Relaxed surfaces of CoGe2 (Fm-3m)

Miller indices refer to the conventional cell with roughly a = 5.5 Å. A slab's termination, or an adsorbate's site, needn't be the most stable one. Unless it was free, the lattice is the bulk crystal's, which may come from another functional.

A (111) slab (3 Co and 6 Ge atoms), relaxed in RPBE:
9
Lattice="4.0421 0 0 -2.021 3.5005 0 0 0 22.2709" pbc="T T F"
Ge 2.021 1.167 7.028
Co 0 0 7.822
Ge 0 2.334 8.63
Ge 0 0 10.284
Co 0 2.334 11.135
Ge 2.021 1.167 11.987
Ge 0 2.334 13.641
Co 2.021 1.167 14.449
Ge 0 0 15.243

A (111) slab with H added as an adsorbate (9 Co, 18 Ge and 1 H atoms), relaxed in RPBE with the first 15 atoms held:
28
Lattice="0 7.0011 0 -6.0631 3.5005 0 0 0 22.2709" pbc="T T F"
Ge -2.021 1.167 5.778
Ge -4.042 4.667 5.778
Ge 0 4.667 5.778
Co 0 0 6.572
Co -2.021 3.501 6.572
Co -4.042 7.001 6.572
Ge -4.042 2.334 7.38
Ge 0 2.334 7.38
Ge -2.021 5.834 7.38
Ge 0 0 9.034
Ge -2.021 3.501 9.034
Ge -4.042 7.001 9.034
Co -4.042 2.334 9.885
Co 0 2.334 9.885
Co -2.021 5.834 9.885
Ge -2.021 1.169 10.726
Ge -4.044 4.667 10.726
Ge -6.061 8.167 10.716
Ge -1.971 5.806 12.345
Ge -0.007 2.365 12.369
Ge -4.072 9.325 12.369
Co -4.054 4.68 13.208
Co -2.038 8.172 13.208
Co -0.005 4.67 13.366
Ge -0.014 0.041 13.96
Ge -2.063 3.492 13.96
Ge -3.984 6.967 14.007
H -5.511 7.849 14.79

A (111) slab with S added as an adsorbate (9 Co, 18 Ge and 1 S atoms), relaxed in RPBE with the first 15 atoms held:
28
Lattice="0 7.0011 0 -6.0631 3.5005 0 0 0 22.2709" pbc="T T F"
Ge -2.021 1.167 5.778
Ge -4.042 4.667 5.778
Ge 0 4.667 5.778
Co 0 0 6.572
Co -2.021 3.501 6.572
Co -4.042 7.001 6.572
Ge -4.042 2.334 7.38
Ge 0 2.334 7.38
Ge -2.021 5.834 7.38
Ge 0 0 9.034
Ge -2.021 3.501 9.034
Ge -4.042 7.001 9.034
Co -4.042 2.334 9.885
Co 0 2.334 9.885
Co -2.021 5.834 9.885
Ge -4.042 4.685 10.741
Ge -0.004 4.657 10.752
Ge -2.017 8.158 10.752
Ge -6.022 5.815 12.344
Ge -2.062 5.815 12.344
Ge -4.042 2.387 12.359
Co -1.961 1.146 13.254
Co -0.06 4.647 13.254
Co -4.042 4.788 13.266
Ge -4.042 7.187 13.976
Ge -1.975 3.373 14.202
Ge -0.046 6.873 14.202
S -4.042 4.097 15.355

A (111) slab with S added as an adsorbate (9 Co, 18 Ge and 1 S atoms), relaxed in RPBE with the first 15 atoms held:
28
Lattice="0 7.0011 0 -6.0631 3.5005 0 0 0 22.2709" pbc="T T F"
Ge -2.021 1.167 5.778
Ge -4.042 4.667 5.778
Ge 0 4.667 5.778
Co 0 0 6.572
Co -2.021 3.501 6.572
Co -4.042 7.001 6.572
Ge -4.042 2.334 7.38
Ge 0 2.334 7.38
Ge -2.021 5.834 7.38
Ge 0 0 9.034
Ge -2.021 3.501 9.034
Ge -4.042 7.001 9.034
Co -4.042 2.334 9.885
Co 0 2.334 9.885
Co -2.021 5.834 9.885
Ge -4.042 4.667 10.642
Ge -2.021 1.167 10.761
Ge 0 4.667 10.761
Ge -4.042 2.357 12.379
Ge -6.043 5.823 12.379
Ge -2.041 5.823 12.379
Co -4.042 4.667 13.042
Co -2.021 1.167 13.276
Co 0 4.667 13.276
Ge -1.937 3.452 14.17
Ge -0.084 6.953 14.17
Ge -4.042 7.098 14.17
S -4.042 4.667 15.236
